Relaxed structures: I-42m Cu2HgGeS4(001) on Fd-3m Co3O4(100)

1 cell of Cu2HgGeS4(001) on 1 of Co3O4(100), with [100] along [011]; the film is strained by +3.3% and +3.3% in the plane and −4.6% along its normal. The learned potential PET-MAD placed the film on the substrate, for up to three pairs of terminations. DFT then relaxed up to 6 Å on each side of the interface, with the rest of the substrate held and the rest of the film rigid, and the same atoms of each slab alone.

The strained slab of I-42m Cu2HgGeS4(001) alone (10 Cu, 5 Ge, 5 Hg and 20 S atoms), relaxed in r2SCAN+rVV10:
40
Lattice="5.6737 0 0 0 5.6737 0 0 0 36" pbc="T T F"
S 0.754 1.079 6.64
S 3.375 3.409 6.64
Cu 2.06 5.078 6.553
Hg 4.909 5.073 7.948
Ge 2.069 2.24 8.064
S 3.351 0.96 9.412
S 0.787 3.517 9.416
Cu 4.904 2.239 10.536
Cu 2.069 5.078 10.527
S 0.504 0.679 11.656
S 3.633 3.801 11.654
Hg 2.068 2.24 13.022
Ge 4.906 5.077 13.021
S 3.628 0.674 14.385
S 0.506 3.804 14.386
Cu 4.904 2.238 15.509
Cu 2.067 5.075 15.512
S 0.796 0.964 16.633
S 3.341 3.515 16.635
Ge 2.069 2.24 18
Hg 4.905 5.077 18.001
S 3.343 0.967 19.365
S 0.791 3.511 19.364
Cu 4.904 2.238 20.491
Cu 2.067 5.075 20.489
S 0.504 0.679 21.614
S 3.633 3.801 21.613
Hg 2.068 2.24 22.98
Ge 4.906 5.077 22.979
S 3.628 0.674 24.343
S 0.506 3.804 24.344
Cu 4.904 2.238 25.462
Cu 2.068 5.072 25.471
S 0.784 0.955 26.571
S 3.356 3.523 26.578
Ge 2.067 2.239 27.92
Hg 4.907 5.081 28.065
S 3.375 1.068 29.341
S 0.749 3.398 29.339
Cu 2.055 5.075 29.427
